Relaxed structures from a DFT study of B substituting for Si at the Σ3 (112)[1-10] symmetric tilt grain boundary in fluorite CoSi2

They can include metastable forms and reference structures, such as a clean host or a free molecule. Learned potentials proposed many of the starting structures, and made any amorphous part.

A periodic cell (BCo66Si131), relaxed in r2SCAN with the first 27 atoms held:
198
Lattice="11.276 0 0 0 9.2068 0 0 0 24.1439" pbc="T T T"
Si 0.94 2.665 0.966
Si 4.698 2.665 0.966
Si 8.457 2.665 0.966
Co 0.94 4.941 1.145
Co 4.698 4.941 1.145
Co 8.457 4.941 1.145
Si 0.94 7.253 1.174
Si 4.698 7.253 1.174
Si 8.457 7.253 1.174
Si 0.94 2.049 22.768
Si 4.698 2.049 22.768
Si 8.457 2.049 22.768
Si 0.94 6.707 22.861
Si 4.698 6.707 22.861
Si 8.457 6.707 22.861
Co 0.94 4.336 22.952
Co 4.698 4.336 22.952
Co 8.457 4.336 22.952
Si 2.819 5.311 23.992
Si 6.578 5.311 23.992
Si 10.336 5.311 23.992
Co 2.819 7.699 24.004
Co 6.578 7.699 24.004
Co 10.336 7.699 24.004
Si 2.819 0.884 24.141
Si 6.578 0.884 24.141
Si 10.336 0.884 24.141
Co 2.819 1.853 2.007
Co 6.579 1.853 2.009
Co 10.335 1.853 2.009
Si 2.819 8.725 2.093
Si 6.578 8.726 2.092
Si 10.335 8.726 2.091
Si 2.819 4.177 2.211
Si 6.578 4.178 2.211
Si 10.336 4.178 2.211
Si 0.937 1.139 3.209
Si 4.698 1.139 3.208
Si 8.456 1.14 3.218
Co 0.937 8.058 3.247
Co 4.698 8.058 3.247
Co 8.456 8.06 3.248
Si 0.939 5.72 3.267
Si 4.699 5.72 3.267
Si 8.457 5.722 3.267
Si 2.819 2.63 4.264
Si 6.582 2.631 4.268
Si 10.332 2.631 4.269
Co 2.818 4.947 4.345
Co 6.579 4.947 4.347
Co 10.334 4.947 4.347
Si 2.817 7.26 4.343
Si 6.577 7.26 4.345
Si 10.334 7.26 4.345
Co 0.935 1.896 5.376
Co 4.703 1.895 5.376
Co 8.457 1.895 5.396
Si 0.938 4.192 5.423
Si 4.699 4.192 5.423
Si 8.456 4.189 5.426
Si 0.937 8.802 5.415
Si 4.703 8.801 5.415
Si 8.457 8.8 5.418
Si 2.818 1.137 6.475
Si 6.574 1.138 6.502
Si 10.339 1.139 6.502
Si 2.819 5.737 6.501
Si 6.578 5.734 6.507
Si 10.335 5.735 6.507
Co 2.819 8.04 6.503
Co 6.58 8.039 6.509
Co 10.334 8.039 6.509
Si 8.454 2.647 7.597
Si 0.93 2.656 7.567
Si 4.703 2.656 7.567
Co 0.938 4.97 7.592
Co 4.7 4.969 7.591
Co 8.457 4.962 7.59
Si 0.94 7.275 7.586
Si 4.697 7.274 7.586
Si 8.456 7.267 7.593
Si 2.817 8.818 8.643
Co 2.817 1.919 8.652
Co 6.562 1.888 8.716
Co 10.348 1.889 8.717
Si 2.818 4.221 8.662
Si 6.579 4.196 8.665
Si 10.333 4.197 8.665
Si 6.575 8.803 8.655
Si 10.333 8.803 8.656
Si 0.937 5.706 9.731
Si 4.697 5.706 9.73
Si 8.454 5.691 9.738
Si 0.967 1.129 9.799
Si 4.666 1.129 9.799
Si 8.455 1.117 9.764
Co 8.454 8.037 9.8
Co 0.931 8.053 9.787
Co 4.7 8.052 9.787
Si 2.816 7.233 10.687
Si 6.561 7.229 10.71
Si 10.346 7.23 10.71
Si 2.816 2.665 10.758
Si 6.554 2.556 10.864
Si 10.354 2.556 10.866
Co 6.561 4.929 10.853
Co 10.346 4.929 10.853
Co 2.817 4.981 10.88
Si 0.921 4.031 11.835
Si 4.712 4.027 11.837
Si 8.454 4.067 11.815
Co 8.452 1.702 12.038
Si 1.084 8.485 12.008
Si 4.549 8.486 12.007
Si 8.454 8.453 12.017
Co 1.259 1.687 12.141
Co 4.369 1.685 12.142
Si 2.815 6.314 12.969
Si 6.568 6.537 13.023
Si 10.338 6.538 13.023
Co 2.815 3.781 13.062
Co 6.588 4.234 13.181
Co 10.324 4.234 13.18
Si 6.449 1.92 13.251
Si 10.454 1.919 13.252
B 2.814 1.838 13.606
Co 0.987 7.307 14.001
Co 4.644 7.308 14
Co 8.453 7.383 14.031
Si 1.025 0.46 14.192
Si 4.605 0.46 14.192
Si 8.453 0.497 14.167
Si 0.971 4.968 14.227
Si 4.662 4.968 14.226
Si 8.455 5.053 14.252
Si 6.542 8.052 15.209
Si 10.366 8.051 15.209
Co 6.545 1.126 15.305
Co 10.362 1.125 15.306
Si 2.816 3.388 15.301
Si 6.574 3.472 15.312
Si 10.335 3.472 15.312
Si 2.816 8.026 15.251
Co 2.815 1.093 15.413
Si 0.946 6.554 16.284
Si 4.688 6.555 16.283
Si 8.455 6.578 16.285
Si 0.935 1.927 16.449
Si 4.697 1.927 16.449
Si 8.454 1.931 16.397
Co 0.956 4.24 16.365
Co 4.676 4.24 16.364
Co 8.454 4.249 16.381
Co 2.817 7.295 17.413
Co 6.569 7.304 17.384
Co 10.341 7.305 17.384
Si 6.573 0.403 17.483
Si 10.339 0.404 17.484
Si 2.816 4.993 17.477
Si 6.563 5 17.465
Si 10.345 5.001 17.465
Si 2.818 0.389 17.558
Si 0.932 8.071 18.506
Si 4.702 8.07 18.506
Si 8.455 8.072 18.488
Co 0.929 1.174 18.612
Co 4.706 1.174 18.611
Co 8.455 1.175 18.574
Si 0.939 3.482 18.555
Si 4.697 3.482 18.555
Si 8.456 3.481 18.555
Si 2.819 6.537 19.595
Si 6.577 6.543 19.578
Si 10.336 6.544 19.577
Si 2.817 1.944 19.689
Si 6.584 1.945 19.678
Si 10.326 1.946 19.678
Co 2.818 4.234 19.663
Co 6.576 4.237 19.656
Co 10.335 4.238 19.656
Si 0.937 0.415 20.739
Si 4.702 0.415 20.739
Si 8.458 0.419 20.72
Si 0.937 5.02 20.73
Si 4.699 5.02 20.73
Si 8.456 5.023 20.726
Co 0.939 7.312 20.679
Co 4.701 7.312 20.68
Co 8.458 7.316 20.669
Si 2.82 8.088 21.712
Si 6.582 8.089 21.71
Si 10.334 8.089 21.71
Si 2.819 3.567 21.83
Si 6.578 3.568 21.825
Si 10.336 3.568 21.825
Co 2.82 1.163 21.915
Co 6.581 1.167 21.912
Co 10.334 1.167 21.912

A periodic cell (BCo66Si131), relaxed in r2SCAN with the first 27 atoms held:
198
Lattice="11.276 0 0 0 9.2068 0 0 0 24.1439" pbc="T T T"
Si 0.94 2.665 0.966
Si 4.698 2.665 0.966
Si 8.457 2.665 0.966
Co 0.94 4.941 1.145
Co 4.698 4.941 1.145
Co 8.457 4.941 1.145
Si 0.94 7.253 1.174
Si 4.698 7.253 1.174
Si 8.457 7.253 1.174
Si 0.94 2.049 22.768
Si 4.698 2.049 22.768
Si 8.457 2.049 22.768
Si 0.94 6.707 22.861
Si 4.698 6.707 22.861
Si 8.457 6.707 22.861
Co 0.94 4.336 22.952
Co 4.698 4.336 22.952
Co 8.457 4.336 22.952
Si 2.819 5.311 23.992
Si 6.578 5.311 23.992
Si 10.336 5.311 23.992
Co 2.819 7.699 24.004
Co 6.578 7.699 24.004
Co 10.336 7.699 24.004
Si 2.819 0.884 24.141
Si 6.578 0.884 24.141
Si 10.336 0.884 24.141
Co 2.818 1.854 2.005
Co 6.577 1.853 2.007
Co 10.337 1.854 2.005
Si 2.818 8.725 2.094
Si 6.577 8.724 2.094
Si 10.335 8.726 2.094
Si 2.819 4.18 2.213
Si 6.578 4.179 2.211
Si 10.337 4.18 2.213
Si 0.938 1.14 3.209
Si 4.695 1.137 3.204
Si 8.458 1.138 3.204
Co 4.697 8.056 3.248
Co 8.456 8.057 3.248
Si 0.939 5.723 3.269
Si 4.698 5.72 3.269
Si 8.456 5.72 3.269
Co 0.938 8.059 3.251
Si 2.816 2.632 4.261
Si 6.577 2.628 4.262
Si 10.338 2.632 4.261
Co 6.577 4.944 4.35
Si 6.576 7.258 4.349
Co 2.817 4.949 4.351
Co 10.337 4.949 4.351
Si 2.817 7.262 4.354
Si 10.335 7.262 4.355
Co 0.939 1.898 5.378
Co 4.691 1.892 5.369
Co 8.463 1.893 5.369
Si 0.939 4.197 5.433
Si 4.696 4.194 5.426
Si 8.458 4.195 5.427
Si 0.939 8.799 5.425
Si 4.698 8.794 5.418
Si 8.457 8.795 5.418
Si 2.812 1.137 6.485
Si 6.577 1.126 6.451
Si 10.341 1.138 6.485
Si 2.815 5.736 6.513
Si 6.576 5.729 6.511
Si 10.336 5.736 6.513
Co 2.82 8.04 6.522
Co 6.577 8.028 6.518
Co 10.332 8.04 6.523
Si 4.682 2.67 7.546
Si 8.467 2.67 7.547
Si 0.936 2.662 7.571
Co 0.938 4.976 7.607
Co 4.696 4.975 7.603
Co 8.456 4.976 7.603
Si 0.938 7.274 7.608
Si 4.695 7.272 7.613
Si 8.457 7.273 7.615
Co 6.574 1.902 8.616
Co 2.806 1.906 8.681
Co 10.343 1.907 8.681
Si 2.815 4.205 8.674
Si 6.576 4.194 8.667
Si 10.337 4.205 8.674
Si 2.807 8.81 8.664
Si 6.574 8.8 8.653
Si 10.34 8.81 8.665
Si 4.694 1.136 9.658
Si 8.454 1.137 9.658
Si 0.936 1.147 9.82
Si 0.936 5.656 9.78
Si 4.691 5.67 9.759
Si 8.456 5.669 9.76
Co 0.936 8.055 9.816
Co 4.699 8.06 9.839
Co 8.447 8.062 9.84
Si 2.804 7.208 10.708
Si 6.573 7.172 10.7
Si 10.343 7.209 10.709
Si 6.575 2.517 10.796
Si 2.782 2.606 10.844
Si 10.367 2.607 10.844
Co 2.804 4.934 10.873
Co 6.573 4.882 10.873
Co 10.343 4.934 10.873
B 0.936 4.13 11.629
Co 4.727 1.472 11.946
Co 8.423 1.473 11.947
Si 4.674 3.888 11.921
Si 8.474 3.889 11.921
Si 0.936 8.518 12.008
Co 0.936 1.953 12.068
Si 4.686 8.309 12.071
Si 8.462 8.309 12.071
Si 2.789 6.43 13.005
Si 10.358 6.432 13.005
Si 6.573 6.513 13.025
Co 2.548 4.083 13.058
Co 10.6 4.085 13.06
Co 6.574 4.235 13.204
Si 2.888 1.858 13.254
Si 6.574 1.911 13.253
Si 10.26 1.86 13.255
Co 0.936 7.385 14.014
Co 4.665 7.275 14.052
Co 8.481 7.275 14.052
Si 4.709 0.409 14.184
Si 8.44 0.409 14.185
Si 0.936 0.491 14.189
Si 4.611 4.957 14.212
Si 8.537 4.957 14.213
Si 0.937 5.073 14.271
Si 2.812 8.039 15.245
Si 6.574 8.008 15.234
Si 10.337 8.039 15.244
Co 2.828 1.114 15.329
Co 6.575 1.102 15.318
Co 10.322 1.114 15.329
Si 2.797 3.45 15.287
Si 6.575 3.453 15.321
Si 10.353 3.45 15.288
Si 4.695 6.537 16.307
Si 8.455 6.537 16.307
Si 0.938 6.578 16.3
Si 0.937 1.935 16.419
Si 4.701 1.918 16.419
Si 8.449 1.918 16.419
Co 4.672 4.225 16.36
Co 8.477 4.225 16.36
Co 0.937 4.261 16.381
Co 2.819 7.298 17.41
Co 6.575 7.292 17.405
Co 10.332 7.298 17.409
Si 2.82 0.397 17.495
Si 6.577 0.391 17.493
Si 10.334 0.397 17.495
Si 2.817 4.996 17.477
Si 6.575 4.983 17.453
Si 10.333 4.996 17.477
Si 4.696 3.477 18.549
Si 8.457 3.477 18.548
Si 0.937 8.074 18.506
Si 4.698 8.069 18.504
Si 8.453 8.069 18.504
Co 0.938 1.173 18.588
Co 4.7 1.17 18.592
Co 8.453 1.17 18.592
Si 0.939 3.478 18.559
Si 2.82 6.537 19.593
Si 6.577 6.532 19.587
Si 10.335 6.537 19.592
Si 2.819 1.94 19.676
Si 6.576 1.938 19.677
Si 10.332 1.94 19.677
Co 2.819 4.232 19.661
Co 6.577 4.228 19.65
Co 10.335 4.232 19.661
Si 0.941 0.418 20.728
Si 4.699 0.416 20.729
Si 8.457 0.415 20.729
Si 0.939 5.02 20.729
Si 4.7 5.018 20.726
Si 8.453 5.018 20.727
Co 0.941 7.314 20.678
Co 4.701 7.311 20.68
Co 8.457 7.311 20.68
Si 2.822 8.089 21.711
Si 6.579 8.089 21.711
Si 10.337 8.089 21.711
Si 2.82 3.565 21.828
Si 6.578 3.566 21.824
Si 10.336 3.565 21.828
Co 2.819 1.165 21.911
Co 6.578 1.165 21.912
Co 10.337 1.165 21.911

A periodic cell (BCo66Si131), relaxed in r2SCAN with the first 27 atoms held:
198
Lattice="11.276 0 0 0 9.2068 0 0 0 24.1439" pbc="T T T"
Si 0.94 2.665 0.966
Si 4.698 2.665 0.966
Si 8.457 2.665 0.966
Co 0.94 4.941 1.145
Co 4.698 4.941 1.145
Co 8.457 4.941 1.145
Si 0.94 7.253 1.174
Si 4.698 7.253 1.174
Si 8.457 7.253 1.174
Si 0.94 2.049 22.768
Si 4.698 2.049 22.768
Si 8.457 2.049 22.768
Si 0.94 6.707 22.861
Si 4.698 6.707 22.861
Si 8.457 6.707 22.861
Co 0.94 4.336 22.952
Co 4.698 4.336 22.952
Co 8.457 4.336 22.952
Si 2.819 5.311 23.992
Si 6.578 5.311 23.992
Si 10.336 5.311 23.992
Co 2.819 7.699 24.004
Co 6.578 7.699 24.004
Co 10.336 7.699 24.004
Si 2.819 0.884 24.141
Si 6.578 0.884 24.141
Si 10.336 0.884 24.141
Co 2.819 1.849 2.004
Co 6.577 1.849 2.006
Co 10.337 1.849 2.005
Si 2.818 8.721 2.096
Si 6.577 8.72 2.096
Si 10.335 8.721 2.095
Si 2.819 4.171 2.207
Si 6.578 4.173 2.209
Si 10.336 4.173 2.21
Si 0.939 1.127 3.202
Si 4.696 1.126 3.202
Si 8.456 1.131 3.205
Si 0.937 5.712 3.268
Si 4.7 5.712 3.268
Si 8.457 5.714 3.268
Co 0.937 8.048 3.251
Co 4.698 8.048 3.251
Co 8.456 8.051 3.252
Si 2.819 2.613 4.262
Si 6.578 2.616 4.263
Si 10.336 2.616 4.264
Co 2.818 4.931 4.343
Co 6.58 4.934 4.347
Co 10.333 4.934 4.348
Si 2.817 7.242 4.347
Si 6.577 7.248 4.355
Si 10.334 7.248 4.355
Co 0.943 1.868 5.37
Co 4.696 1.867 5.369
Co 8.457 1.876 5.375
Si 0.938 4.163 5.408
Si 4.698 4.163 5.407
Si 8.456 4.178 5.43
Si 0.936 8.772 5.427
Si 4.701 8.771 5.427
Si 8.457 8.777 5.427
Si 2.818 1.097 6.48
Si 6.572 1.111 6.474
Si 10.34 1.111 6.474
Si 2.817 5.703 6.507
Si 6.585 5.713 6.511
Si 10.328 5.713 6.511
Co 2.818 8.005 6.513
Co 6.581 8.013 6.53
Co 10.331 8.013 6.53
Si 0.947 2.619 7.563
Si 4.686 2.618 7.562
Si 8.455 2.648 7.554
Co 0.927 4.93 7.572
Co 4.709 4.929 7.571
Co 8.456 4.956 7.611
Si 0.941 7.234 7.604
Si 4.694 7.233 7.604
Si 8.455 7.257 7.637
Si 2.818 4.136 8.609
Co 2.817 1.824 8.675
Co 6.565 1.874 8.659
Co 10.344 1.874 8.66
Si 6.573 4.17 8.677
Si 10.338 4.17 8.677
Si 2.816 8.732 8.684
Si 6.559 8.775 8.673
Si 10.348 8.776 8.674
Si 8.454 1.124 9.654
Si 0.914 5.637 9.73
Si 4.717 5.636 9.729
Si 0.94 1.082 9.78
Si 4.693 1.081 9.78
Si 8.453 5.67 9.762
Co 0.936 7.986 9.824
Co 4.694 7.985 9.823
Co 8.453 8.061 9.872
Co 2.816 4.855 10.728
Si 6.556 7.171 10.728
Si 10.35 7.172 10.729
Si 2.816 2.541 10.812
Si 6.559 2.531 10.832
Si 10.348 2.532 10.832
Si 2.815 7.106 10.785
Co 6.594 4.892 10.879
Co 10.311 4.891 10.879
Co 8.454 1.414 11.94
Si 8.454 3.849 11.927
Si 1.083 4.118 11.926
Si 4.546 4.116 11.928
Si 1.086 8.529 12.002
Si 4.546 8.529 12.001
Co 0.919 1.717 12.066
Co 4.712 1.716 12.066
Si 8.453 8.273 12.1
B 2.815 7.414 12.899
Si 6.558 6.492 13.043
Si 10.347 6.494 13.044
Co 2.815 5.48 13.146
Co 6.493 4.154 13.164
Co 10.415 4.156 13.165
Si 6.653 1.873 13.27
Si 10.253 1.874 13.271
Si 2.815 1.984 13.254
Co 1.04 7.374 14
Co 4.589 7.374 13.999
Co 8.452 7.276 14.085
Si 8.454 0.399 14.206
Si 0.927 0.512 14.201
Si 4.705 0.511 14.201
Si 8.453 4.962 14.226
Si 0.904 5.08 14.272
Si 4.727 5.079 14.272
Si 2.816 3.647 15.205
Si 6.538 8.034 15.218
Si 10.368 8.034 15.218
Co 6.586 1.112 15.34
Co 10.321 1.113 15.341
Co 2.815 1.254 15.313
Si 6.585 3.458 15.328
Si 10.323 3.458 15.328
Si 2.815 8.151 15.259
Si 0.941 6.602 16.307
Si 4.691 6.601 16.307
Si 8.455 6.554 16.323
Si 8.454 1.932 16.436
Si 0.92 1.962 16.436
Si 4.712 1.962 16.436
Co 8.454 4.244 16.385
Co 0.943 4.271 16.364
Co 4.689 4.271 16.364
Co 2.817 7.346 17.396
Co 6.567 7.322 17.401
Co 10.342 7.322 17.402
Si 6.58 0.415 17.512
Si 10.331 0.416 17.512
Si 2.817 0.452 17.475
Si 2.816 5.029 17.479
Si 6.573 5.014 17.471
Si 10.335 5.014 17.472
Si 0.94 8.1 18.512
Si 4.693 8.1 18.511
Si 8.454 8.084 18.505
Co 0.934 1.195 18.597
Co 4.701 1.195 18.597
Co 8.455 1.188 18.61
Si 0.94 3.503 18.551
Si 4.696 3.503 18.551
Si 8.456 3.491 18.564
Si 2.819 6.56 19.585
Si 6.577 6.553 19.587
Si 10.336 6.553 19.586
Si 2.817 1.959 19.68
Si 6.575 1.957 19.688
Si 10.334 1.957 19.688
Co 6.574 4.248 19.659
Co 10.337 4.248 19.66
Co 2.818 4.253 19.657
Si 0.941 0.428 20.731
Si 4.698 0.428 20.73
Si 8.458 0.421 20.736
Si 0.939 5.032 20.732
Si 4.696 5.032 20.731
Si 8.456 5.027 20.731
Co 0.941 7.324 20.678
Co 4.699 7.324 20.678
Co 8.457 7.318 20.68
Si 2.82 8.098 21.714
Si 6.579 8.094 21.712
Si 10.337 8.093 21.712
Si 2.819 3.573 21.825
Si 6.577 3.572 21.827
Si 10.337 3.571 21.827
Co 2.82 1.173 21.911
Co 6.578 1.169 21.914
Co 10.337 1.168 21.915

A periodic cell (BCo66Si131), relaxed in r2SCAN with the first 27 atoms held:
198
Lattice="11.276 0 0 0 9.2068 0 0 0 24.1439" pbc="T T T"
Si 0.94 2.665 0.966
Si 4.698 2.665 0.966
Si 8.457 2.665 0.966
Co 0.94 4.941 1.145
Co 4.698 4.941 1.145
Co 8.457 4.941 1.145
Si 0.94 7.253 1.174
Si 4.698 7.253 1.174
Si 8.457 7.253 1.174
Si 0.94 2.049 22.768
Si 4.698 2.049 22.768
Si 8.457 2.049 22.768
Si 0.94 6.707 22.861
Si 4.698 6.707 22.861
Si 8.457 6.707 22.861
Co 0.94 4.336 22.952
Co 4.698 4.336 22.952
Co 8.457 4.336 22.952
Si 2.819 5.311 23.992
Si 6.578 5.311 23.992
Si 10.336 5.311 23.992
Co 2.819 7.699 24.004
Co 6.578 7.699 24.004
Co 10.336 7.699 24.004
Si 2.819 0.884 24.141
Si 6.578 0.884 24.141
Si 10.336 0.884 24.141
Co 2.819 1.851 2.002
Co 6.578 1.852 2.002
Co 10.335 1.852 2.002
Si 2.818 8.722 2.095
Si 6.578 8.722 2.095
Si 10.335 8.722 2.095
Si 2.819 4.176 2.211
Si 6.578 4.177 2.212
Si 10.336 4.177 2.212
Si 0.938 1.131 3.194
Si 4.699 1.131 3.194
Si 8.456 1.13 3.198
Co 0.937 8.051 3.249
Co 4.698 8.051 3.249
Si 0.938 5.714 3.27
Si 4.699 5.714 3.27
Si 8.457 5.714 3.271
Co 8.456 8.05 3.253
Si 2.819 2.621 4.257
Si 6.58 2.622 4.256
Si 10.334 2.622 4.256
Si 2.818 7.249 4.347
Co 2.819 4.936 4.351
Co 6.578 4.938 4.354
Co 10.336 4.938 4.354
Si 6.576 7.25 4.356
Si 10.335 7.25 4.356
Co 0.936 1.879 5.356
Co 4.702 1.879 5.356
Co 8.457 1.877 5.362
Si 0.94 4.183 5.43
Si 4.699 4.183 5.43
Si 8.457 4.179 5.431
Si 0.94 8.78 5.421
Si 4.699 8.78 5.421
Si 8.457 8.776 5.429
Si 2.819 1.107 6.447
Si 6.579 1.11 6.456
Si 10.335 1.11 6.456
Si 2.819 5.715 6.511
Si 6.576 5.71 6.52
Si 10.337 5.71 6.521
Co 2.819 8.014 6.516
Co 6.572 8.013 6.53
Co 10.342 8.013 6.53
Si 0.93 2.655 7.534
Si 4.702 2.655 7.534
Si 8.454 2.642 7.55
Co 8.457 4.947 7.613
Co 0.946 4.961 7.614
Co 4.692 4.961 7.614
Si 8.456 7.244 7.608
Si 0.949 7.251 7.619
Si 4.688 7.251 7.619
Co 2.817 1.886 8.604
Co 6.575 1.869 8.635
Co 10.335 1.869 8.635
Si 2.819 4.184 8.688
Si 6.566 4.175 8.679
Si 10.348 4.176 8.679
Si 2.816 8.748 8.675
Si 6.557 8.767 8.676
Si 10.352 8.767 8.676
Si 0.951 1.097 9.633
Si 4.684 1.097 9.633
Si 8.455 1.093 9.687
Si 8.454 5.636 9.774
Si 0.999 5.694 9.775
Si 4.634 5.694 9.775
Co 8.453 8.01 9.827
Co 1.002 8.022 9.857
Co 4.629 8.022 9.858
B 2.816 7.125 10.686
Si 6.547 7.171 10.697
Si 10.361 7.171 10.697
Si 2.817 2.538 10.762
Si 6.561 2.504 10.803
Si 10.349 2.504 10.803
Co 2.816 4.939 10.911
Co 6.539 4.881 10.877
Co 10.369 4.881 10.876
Co 0.987 1.484 11.911
Co 4.649 1.484 11.911
Si 0.951 3.878 11.94
Si 4.684 3.878 11.941
Si 8.455 3.966 11.857
Co 8.456 1.584 11.966
Si 1.079 8.274 12.039
Si 4.553 8.274 12.04
Si 8.455 8.37 12.042
Si 2.815 6.565 12.825
Si 6.567 6.529 13.025
Si 10.339 6.529 13.025
Si 6.529 1.931 13.236
Si 10.381 1.931 13.236
Si 2.817 1.991 13.245
Co 6.595 4.24 13.204
Co 10.317 4.24 13.204
Co 2.818 4.302 13.229
Co 0.963 7.33 14.042
Co 4.668 7.33 14.042
Co 8.453 7.366 14.047
Si 0.952 0.461 14.142
Si 4.682 0.461 14.142
Si 8.454 0.489 14.158
Si 0.922 5.018 14.277
Si 4.713 5.018 14.277
Si 8.456 5.037 14.27
Si 6.562 8.062 15.237
Si 10.348 8.062 15.237
Co 6.563 1.137 15.309
Co 10.346 1.137 15.308
Co 2.817 1.159 15.308
Si 2.817 3.497 15.341
Si 6.576 3.476 15.33
Si 10.334 3.476 15.33
Si 2.817 8.07 15.257
Si 0.946 6.575 16.307
Si 4.688 6.575 16.308
Si 8.455 6.58 16.305
Si 0.939 1.948 16.414
Si 4.695 1.948 16.414
Si 8.455 1.943 16.405
Co 0.931 4.26 16.416
Co 4.703 4.26 16.416
Co 8.455 4.26 16.406
Co 2.817 7.321 17.421
Co 6.572 7.319 17.405
Co 10.338 7.319 17.405
Si 2.818 0.419 17.478
Si 6.575 0.417 17.481
Si 10.336 0.417 17.481
Si 2.817 5.018 17.487
Si 6.58 5.017 17.488
Si 10.331 5.017 17.488
Si 0.937 8.088 18.509
Si 4.698 8.088 18.509
Si 8.455 8.086 18.501
Co 0.938 1.184 18.586
Co 4.697 1.184 18.586
Co 8.455 1.183 18.582
Si 0.937 3.485 18.577
Si 4.699 3.485 18.577
Si 8.456 3.485 18.571
Si 2.819 6.548 19.597
Si 6.577 6.55 19.59
Si 10.337 6.55 19.59
Si 2.817 1.949 19.676
Si 6.577 1.95 19.675
Si 10.334 1.95 19.675
Co 2.818 4.241 19.67
Co 6.579 4.243 19.67
Co 10.334 4.243 19.67
Si 0.94 0.424 20.725
Si 4.699 0.424 20.725
Si 8.458 0.425 20.723
Si 0.938 5.03 20.735
Si 4.698 5.029 20.735
Si 8.456 5.03 20.736
Co 0.94 7.322 20.683
Co 4.7 7.322 20.683
Co 8.458 7.323 20.678
Si 2.821 8.097 21.714
Si 6.581 8.097 21.713
Si 10.337 8.096 21.713
Si 2.819 3.569 21.833
Si 6.578 3.569 21.833
Si 10.336 3.569 21.833
Co 2.819 1.171 21.908
Co 6.578 1.171 21.908
Co 10.336 1.171 21.908
